Relaxed structures: amorphous Zn40In33Sn17Zr10 oxide

A learned potential made each cell by melting and quenching, and DFT then relaxed it at 0 K.

A cell of the glass, with its volume free (In14O60Sn7Zn17Zr4), relaxed in r2SCAN+rVV10:
102
Lattice="10.8978 0 0 0 10.8978 0 0 0 10.8978" pbc="T T T"
Zn 2.544 5.398 0.04
Zn 6.15 6.552 0.049
In 3.126 8.374 0.134
O 4.145 1.925 0.18
O 6.286 4.662 0.179
O 0.922 1.149 0.32
O 10.312 6.561 0.268
O 4.411 9.958 0.352
O 1.121 3.959 0.488
Sn 10.783 8.388 0.743
O 9.112 4.227 0.802
O 7.616 7.713 0.763
Zn 8.878 0.12 0.923
O 4.909 7.533 1.319
In 10.436 2.517 1.392
Zn 8.74 6.176 1.44
O 1.514 9.381 1.384
O 6.864 2.3 1.487
O 3.789 4.485 1.485
O 2.368 6.796 1.564
Zr 6.11 9.268 1.64
Zn 4.075 1.311 2.026
Zn 5.678 3.758 2.055
Zn 1.158 0.278 2.432
O 7.726 10.438 2.362
O 10.153 0.741 2.451
In 2.06 3.8 2.554
O 9.898 8.32 2.557
Zr 4.19 6.158 2.682
O 2.415 1.794 2.849
O 5.098 10.706 2.834
Zn 2.102 8.316 2.98
O 0.075 3.72 3.101
O 5.984 5.382 3.105
In 6.897 1.29 3.344
O 8.931 5.637 3.354
O 5.096 2.459 3.525
O 6.683 8.276 3.529
Zn 10.306 6.948 3.907
In 8.571 9.352 3.946
O 2.061 10.077 3.916
O 3.726 7.576 4.059
O 8.413 2.56 4.242
O 3.142 4.714 4.157
Zn 3.833 10.681 4.355
Sn 9.629 4.095 4.536
In 7.222 6.321 4.474
O 1.097 7.508 4.474
O 7.549 0.102 5.026
Zn 5.264 8.435 4.967
Zn 2.504 6.316 5.122
Zr 3.986 2.699 5.275
O 8.826 7.581 5.284
O 10.084 10.175 5.303
In 9.415 1.218 5.565
In 1.073 9.328 5.577
O 3.136 1.037 5.708
O 10.785 5.414 5.672
O 5.04 10.077 5.831
O 10.646 2.872 5.929
O 5.752 6.8 5.884
O 8.201 4.926 6.082
O 5.666 2.251 6.33
O 2.806 3.548 6.726
Sn 6.507 0.249 6.798
Sn 9.528 6.513 6.91
O 2.326 6.043 7
Zr 0.939 4.098 7.08
O 2.406 9.051 7.147
O 8.114 1.614 7.247
O 10.769 8.153 7.192
Zn 9.495 9.692 7.262
In 7.103 3.487 7.414
Zn 3.37 10.8 7.369
O 7.652 9.672 7.708
Zn 3.74 4.976 7.827
In 6.263 6.827 7.812
O 10.468 0.317 7.946
O 5.627 4.836 8.109
Sn 1.588 7.504 8.224
O 5.143 0.023 8.26
O 0.115 5.782 8.303
O 8.293 6.986 8.385
Zn 9.582 1.92 8.676
O 0.42 3.134 8.783
O 2.525 0.624 8.973
O 8.591 3.845 8.985
O 6.287 2.296 9.469
O 3.166 4.123 9.496
O 5.866 7.825 9.506
O 2.979 6.839 9.578
In 0.689 10.714 9.597
In 7.795 8.795 9.689
O 1.148 8.664 9.849
Zn 4.937 3.702 10.035
In 10.375 4.765 10.042
Sn 5.274 0.55 10.128
In 2.169 2.384 10.078
O 9.128 1.7 10.646
O 9.655 9.656 10.556
Sn 7.679 3.139 10.735
O 6.892 10.419 10.83

A cell of the glass, with its volume free (In14O59Sn7Zn16Zr4), relaxed in r2SCAN+rVV10:
100
Lattice="10.8881 0 0 0 10.8881 0 0 0 10.8881" pbc="T T T"
O 7.71 0.329 0.1
In 4.844 4.121 0.067
O 9.542 5.96 0.063
O 9.636 2.101 0.219
O 1.129 7.716 0.167
In 2.181 9.521 0.175
In 5.498 0.351 0.34
Zr 10.494 3.926 0.426
O 6.867 4.696 0.482
Sn 9.779 0.103 0.729
Zn 2.357 6.331 0.792
In 5.352 7.621 0.771
In 7.556 2.439 0.872
O 9.323 8.938 0.857
O 0.975 0.166 0.973
Sn 2.234 1.833 1.045
O 4.07 9.239 1.229
Sn 10.398 7.287 1.387
O 3.706 3.225 1.526
O 0.683 5.441 1.538
O 6.081 1.322 2.094
O 8.857 3.61 2.088
O 0.906 2.909 2.194
O 3.28 0.903 2.546
In 7.483 5.212 2.497
O 5.958 6.699 2.487
O 9.237 0.464 2.657
O 2.867 6.305 2.697
O 9.147 6.526 2.804
O 0.302 8.563 2.79
Zn 3.53 10.016 2.952
O 7.257 9.215 3.207
O 5.912 3.937 3.299
Sn 1.576 4.695 3.266
Zr 4.537 2.323 3.387
In 10.056 2.345 3.455
Zn 4.553 5.573 3.494
Zn 7.188 0.227 3.605
Zn 1.798 7.792 3.74
In 9.376 9.334 3.658
O 3.301 4.042 4.103
O 10.703 4.2 4.144
Zn 6.46 7.814 4.121
O 3.24 8.921 4.372
O 6.055 1.401 4.628
O 1.011 6.251 4.587
Sn 9.731 5.91 4.71
O 0.26 1.14 4.806
O 7.752 5.386 4.827
Zn 6.974 3.257 4.931
O 5.073 6.743 5.049
O 9.632 7.862 5.131
O 3.572 1.671 5.194
O 8.734 2.576 5.199
O 8.45 10.504 5.251
Zn 1.736 1.682 5.873
Zn 5.082 0.612 6.046
Zn 3.847 3.497 6.075
Zr 3.886 8.082 6.118
Sn 9.617 0.988 6.157
O 5.683 3.918 6.321
O 2.048 3.728 6.615
In 1.288 5.694 6.634
In 6.468 5.886 6.562
O 7.01 7.922 6.603
O 10.093 5.418 6.658
O 2.207 7.505 6.717
In 9.011 8.723 6.876
O 4.615 9.778 7.025
O 10.449 10.237 6.97
O 10.601 2.276 7.383
In 9.148 3.77 7.574
O 4.914 1.413 7.781
O 4.835 7.032 7.807
O 2.035 1.154 7.87
O 7.914 2.029 7.869
In 6.066 3.05 8.316
O 7.422 4.899 8.262
Zr 6.112 8.642 8.413
O 7.779 9.749 8.384
Zn 0.68 10.584 8.433
In 1.348 3.167 8.524
Sn 3.65 0.158 8.625
O 9.527 7.533 8.576
O 1.665 5.532 8.746
Zn 3.583 5.932 8.83
O 4.318 4.12 8.942
O 2.289 9.604 9.017
Zn 8.3 0.637 9.096
Zn 10.782 6.267 9.2
O 10.317 4.203 9.302
O 5.134 9.945 9.63
O 10.052 10.603 9.668
Zn 8.961 8.819 9.84
Zn 7.789 5.861 9.972
O 6.736 7.588 10.096
O 5.975 2.333 10.365
O 3.42 0.777 10.619
O 1.43 3.077 10.57
O 4.046 6.192 10.816

A cell of the glass, with its volume free (In14O60Sn7Zn17Zr4), relaxed in r2SCAN+rVV10:
102
Lattice="11.0825 0 0 0 11.0825 0 0 0 11.0825" pbc="T T T"
O 2.627 1.798 0.035
O 1.26 4.372 0.08
Sn 8.385 9.172 0.173
O 4.051 4.869 0.495
Zr 5.334 9.601 0.745
O 1.78 7.446 0.8
O 3.21 9.823 0.85
Zn 8.866 6.333 1.043
O 6.296 2.84 1.066
O 9.55 4.534 1.241
O 6.957 5.628 1.232
O 7.573 11.067 1.215
O 10.943 2.315 1.45
O 6.927 8.43 1.422
Zr 9.637 0.601 1.499
Zn 7.686 3.903 1.796
In 2.628 5.803 1.768
O 9.565 9.493 1.828
O 0.59 10.885 1.789
Sn 1.577 9.144 1.86
In 1.71 1.551 1.975
Zn 6.683 6.969 2.598
In 5.095 2.779 2.689
O 5.208 9.998 2.8
O 3.498 1.539 2.852
O 4.106 6.847 2.901
O 8.875 6.778 2.961
In 10.474 3.884 3.103
O 1.294 4.975 3.092
Zn 7.001 10.866 3.128
O 0.535 8.044 3.438
O 9.131 1.163 3.462
Zn 4.08 8.626 3.578
Zr 9.537 8.569 3.631
O 2.508 9.77 3.573
O 8.347 3.829 3.715
O 4.069 4.277 3.666
Zn 4.082 0.111 3.926
O 6.246 1.491 3.886
O 0.81 2.409 3.878
O 7.658 9.411 4.218
Zn 0.849 6.428 4.52
O 6.496 6.441 4.469
Sn 4.496 5.916 4.749
In 2.105 3.786 4.827
In 8.492 5.815 4.916
O 10.354 10.145 4.881
In 10.782 1.096 5.046
Sn 7.822 2.133 5.004
O 10.497 5.135 4.967
Zn 1.173 9.515 4.965
Zn 6.438 8.37 5.319
O 4.53 7.89 5.385
O 2.52 5.829 5.518
O 9.222 7.792 5.538
O 3.482 2.476 5.606
O 4.155 10.524 5.766
O 1.354 0.28 6.057
O 9.551 2.401 6.08
O 7.542 0.429 6.182
O 6.88 3.454 6.167
In 8.695 9.739 6.286
Zn 5.076 3.061 6.547
O 4.863 5.113 6.606
Sn 3.196 0.887 6.713
O 0.997 3.665 6.698
O 1.443 8.651 6.667
In 10.125 4.225 7.018
In 3.47 8.711 6.974
O 8.492 5.574 7.072
O 6.82 8.944 7.178
Zn 6.655 5.06 7.391
Zn 3.118 5.493 7.52
O 4.802 1.538 7.749
O 9.893 10.668 7.799
In 6.176 11.045 7.783
In 0.786 10.148 7.995
Zn 1.36 2.585 8.177
O 2.146 0.81 8.445
O 3.603 7.15 8.42
O 4.477 9.84 8.473
O 2.924 3.847 8.594
In 5.756 8.036 8.901
O 7.357 1.125 9.075
O 6.578 6.071 9.14
Zn 8.618 6.165 9.103
O 10.854 2.137 9.206
O 9.884 4.681 9.176
Sn 9.283 0.886 9.253
O 1.803 9.482 9.634
O 6.838 9.453 10.033
In 3.21 11.044 10.086
Zn 2.822 7.914 10.191
Sn 2.969 3.627 10.514
O 9.074 7.4 10.566
O 9.729 10.578 10.61
Zr 10.481 3.563 10.771
O 4.737 7.778 10.845
O 5.105 0.283 10.885
Zn 6.748 1.361 10.986
O 8.972 2.016 11.044
Zn 5.639 5.969 10.998

A cell of the glass, with its volume free (In12O58Sn7Zn16Zr5), relaxed in r2SCAN+rVV10:
98
Lattice="10.6795 0 0 0 10.6795 0 0 0 10.6795" pbc="T T T"
Zn 2.157 1.662 0.135
O 6.262 3.937 0.14
O 9.185 6.313 0.074
O 0.48 8.399 0.161
Zr 4.085 9.103 0.196
O 9.586 0.225 0.477
Zn 6.892 6.949 0.486
Zr 5.332 2.158 0.79
O 9.377 3.101 0.819
Zr 7.533 10.135 0.817
O 5.122 7.663 1.345
O 5.518 10.53 1.447
O 1.359 2.399 1.847
In 7.868 4.112 1.77
O 2.164 6.688 1.783
In 1.355 4.662 1.918
O 2.95 9.615 1.936
Zn 9.147 6.759 1.994
O 3.454 4.214 2.134
O 7.238 6.006 2.142
In 4.161 6.075 2.15
In 10.201 1.465 2.181
O 4.002 1.636 2.277
O 7.673 8.637 2.251
In 1.239 8.498 2.375
O 6.499 2.709 2.486
O 8.239 0.341 2.622
O 10.079 5.086 2.583
O 10.115 7.891 3.125
Sn 4.269 10.554 3.17
Zn 6.375 7.585 3.34
O 0.193 10.467 3.407
In 2.84 2.733 3.578
O 9.166 2.763 3.607
Zr 8.91 9.34 3.812
Zr 7.453 1.668 4
O 4.986 6.257 4.108
O 4.845 8.889 4.128
O 1.379 4.112 4.304
O 2.857 0.751 4.549
Sn 9.985 4.463 4.525
O 1.898 8.403 4.506
O 5.641 0.682 4.554
O 8.084 5.301 4.759
O 7.51 8.248 4.942
Zn 3.759 7.584 5.125
O 8.372 0.236 5.189
In 6.036 4.876 5.204
Sn 1.308 10.295 5.161
O 4.049 3.593 5.281
O 6.772 2.885 5.493
O 10.178 8.989 5.743
O 10.444 6.107 5.808
In 5.951 9.582 5.832
Zn 2.457 4.565 6.029
Zn 8.468 6.799 5.99
In 4.916 2.029 6.293
O 9.892 3.508 6.28
O 2.667 6.488 6.349
O 0.253 0.81 6.353
Sn 0.966 7.614 6.42
O 5.084 7.906 6.888
O 2.022 9.326 6.901
Sn 9.234 10.421 6.981
O 4.685 0.237 7.219
In 8.021 3.314 7.173
O 6.729 5.061 7.19
O 7.272 9.894 7.449
Zn 0.547 2.262 7.514
O 1.588 3.854 7.61
Zn 10.577 4.985 7.627
O 8.481 7.298 7.84
O 8.604 1.41 7.919
Zn 3.83 6.833 8.002
O 6.007 2.611 8.117
Zn 3.197 10.121 8.178
O 0.523 6.835 8.341
O 3.984 4.933 8.382
In 6.61 8.084 8.414
Zn 6.288 0.61 8.627
O 10.112 9.59 8.574
O 9.23 3.957 8.813
Sn 5.82 4.545 8.948
Zn 2.608 3.928 9.296
O 0.635 1.658 9.448
Sn 9.662 7.796 9.425
O 6.029 6.448 9.552
O 3.262 7.772 9.596
O 5.522 9.626 9.599
In 9.186 1.883 9.831
Zn 0.611 10.283 9.987
O 2.662 10.492 10.009
O 3.775 2.594 10.241
O 7.907 8.585 10.23
Zn 1.699 6.876 10.298
Zn 10.072 4.652 10.375
O 7.01 1.234 10.452
O 1.323 4.912 10.468

A cell of the glass, with its volume free (In14O60Sn7Zn17Zr4), relaxed in r2SCAN+rVV10:
102
Lattice="10.7755 0 0 0 10.7755 0 0 0 10.7755" pbc="T T T"
Zn 8.405 5.018 0.017
O 7.363 1.216 0.076
O 7.916 8.994 0.353
O 0.821 2.178 0.565
In 3.557 4.984 0.605
O 5.026 9.484 0.589
In 6.37 2.832 0.948
Zn 0.631 4.01 0.911
O 10.482 10.758 0.987
Zn 6.791 7.522 1.075
O 2.449 10.774 1.059
O 3.669 6.954 1.34
O 10.706 7.863 1.251
O 4.563 1.763 1.451
O 8.056 6.013 1.6
Zn 1.917 7.888 1.812
In 9.218 9.488 1.894
O 2.479 3.876 2.04
O 5.199 4.328 1.982
Sn 4.169 10.517 2.111
In 1.159 0.904 2.475
O 10.633 4.714 2.548
O 7.66 3.216 2.634
In 9.803 6.592 2.767
O 6.049 7.339 2.87
Zr 3.968 3.036 3.218
In 6.798 5.291 3.155
O 3.129 8.965 3.192
Zn 4.172 7.202 3.291
O 8.52 0.078 3.378
O 5.749 10.585 3.362
O 3.183 0.997 3.474
Zn 7.156 1.458 3.523
O 10.649 2.058 3.545
O 1.287 7.074 3.532
O 8.752 8.243 3.484
Zn 6.768 8.975 3.668
In 1.641 5.003 3.784
In 9.427 3.71 4.039
O 0.541 10.125 3.99
O 3.753 5.407 4.075
O 8.625 5.653 4.437
O 5.493 2.324 4.512
O 2.493 3.182 4.601
Sn 9.877 0.692 4.81
Zn 4.567 0.623 4.88
Sn 1.796 8.643 4.916
O 8.378 2.148 5.127
O 6.179 4.954 5.135
O 0.255 4.506 5.362
O 6.895 8.653 5.544
In 8.973 8.308 5.583
O 3.794 7.701 5.659
O 0.192 7.749 5.825
In 6.707 3.078 6.125
Zr 4.35 5.614 6.052
O 9.211 10.256 6.344
O 0.234 1.503 6.354
Zr 1.66 3.02 6.415
Zn 7.557 5.798 6.369
O 4.802 10.478 6.463
O 1.9 9.858 6.588
O 2.736 4.824 6.822
In 10.621 5.882 6.937
Sn 5.427 8.616 6.868
O 3.16 1.855 7.139
O 5.8 6.691 7.236
O 8.325 4.118 7.257
O 8.717 7.093 7.308
O 5.299 4.158 7.442
Zn 7.876 0.32 7.65
In 0.127 10.455 7.701
O 6.667 1.79 7.789
Sn 3.309 10.72 7.838
Zn 9.804 2.902 7.991
O 0.596 3.943 7.958
O 1.132 6.67 8.306
Zn 4.589 2.634 8.364
O 4.108 8.906 8.444
O 6.956 9.511 8.398
O 9.495 1.037 8.645
Zn 2.198 5.021 8.797
Zn 7.482 3.16 8.904
Zn 5.702 5.543 8.931
O 1.69 0.305 9.07
O 10.204 8.961 9.192
Sn 8.202 8.111 9.258
O 4.44 0.842 9.358
O 3.889 6.063 9.522
O 3.358 3.502 9.816
O 9.25 6.489 9.855
O 6.299 7.263 9.946
O 9.19 3.426 10.068
Sn 0.382 7.163 10.063
Zn 6.138 10.64 10.106
O 6.558 4.272 10.184
Zr 4.125 7.932 10.246
In 2.777 1.681 10.55
O 2.067 8.343 10.49
Zn 1.017 9.972 10.554
In 9.517 1.5 10.715
O 1.356 5.503 10.766

A cell of the glass, with its volume free (In14O59Sn7Zn16Zr4), relaxed in r2SCAN+rVV10:
100
Lattice="10.8172 0 0 0 10.8172 0 0 0 10.8172" pbc="T T T"
O 4.035 1.827 0.086
Zn 8.744 2.736 0.229
O 6.308 5.95 0.435
In 8.4 10.265 0.472
In 1.008 3.315 0.592
O 6.632 8.861 0.688
O 4.006 9.746 0.884
Sn 4.635 5.011 0.99
O 6.921 0.763 1.078
Zn 0.77 6.516 1.205
O 2.913 4.026 1.42
O 9.039 5.688 1.406
In 7.585 7.166 1.505
O 9.284 8.507 1.508
O 9.975 0.282 1.641
O 9.806 2.907 1.836
Zn 3.322 8.076 1.776
Sn 0.246 9.407 1.803
O 1.705 1.667 1.922
O 5.422 3.436 2.001
Sn 3.638 2.247 2.181
O 0.689 4.936 2.191
O 1.463 7.913 2.223
O 4.154 6.316 2.339
In 5.723 10.188 2.266
Sn 9.6 4.644 3.036
Zr 10.762 1.444 3.145
O 4.854 1.038 3.204
O 4.414 8.722 3.353
Zn 2.126 4.571 3.514
O 6.804 6.876 3.462
O 0.661 10.283 3.539
O 7.203 9.758 3.704
In 5.964 2.947 3.972
O 7.913 3.937 4.01
O 3.249 3.026 4.092
Sn 4.85 6.729 4.121
O 0.052 3.527 4.224
O 9.521 6.304 4.398
O 9.181 1.398 4.477
In 8.269 8.078 4.457
O 2.847 6.016 4.567
Zn 3.52 9.543 4.78
O 5.431 4.892 5.016
O 0.833 1.32 5.245
In 7.652 0.217 5.283
Zn 2.669 1.929 5.635
In 0.279 10.096 5.638
O 6.338 1.834 5.706
In 7.475 5.144 5.69
O 1.871 8.791 5.738
O 9.144 9.537 5.659
O 4.376 7.793 5.803
Zr 10.039 2.662 5.894
O 3.479 0.119 6.089
Zn 10.237 6.11 6.227
O 7.377 7.183 6.221
Zr 2.413 6.867 6.298
O 9.237 4.404 6.625
Zn 4.605 4.266 6.758
Zn 5.77 8.261 6.925
O 1.093 5.519 7.005
O 6.602 10.028 6.971
In 5.074 0.82 7.248
O 8.912 1.444 7.321
O 3.769 2.596 7.348
O 10.169 7.64 7.419
O 0.54 2.598 7.474
O 6.496 4.382 7.523
O 3.706 5.806 7.538
Zn 2.617 9.761 7.522
O 0.644 10.393 7.874
Zn 7.519 2.75 8.114
In 8.224 7.796 8.078
O 2.238 7.907 8.287
Zn 7.878 0.021 8.398
Zn 0.454 4.309 8.366
O 6.055 7.46 8.72
Sn 10.701 1.242 8.771
O 6.376 1.253 8.788
O 3.988 10.194 8.884
In 0.274 8.524 9.067
O 8.337 6.072 9.211
Zn 3.318 2.905 9.254
Zr 2.74 6.128 9.281
O 8.848 9.353 9.318
Sn 6.507 5.296 9.353
O 1.981 4.299 9.654
O 4.565 4.64 9.789
O 1.494 1.649 9.909
O 9.127 1.082 9.963
O 7.231 3.452 10.049
O 10.25 3.694 9.982
O 0.593 6.622 10.119
In 5.024 8.675 10.112
Zn 9.7 5.521 10.376
In 2.748 0.104 10.539
Zn 6.004 1.887 10.642
O 3.692 7.082 10.733
O 1.009 9.653 10.731
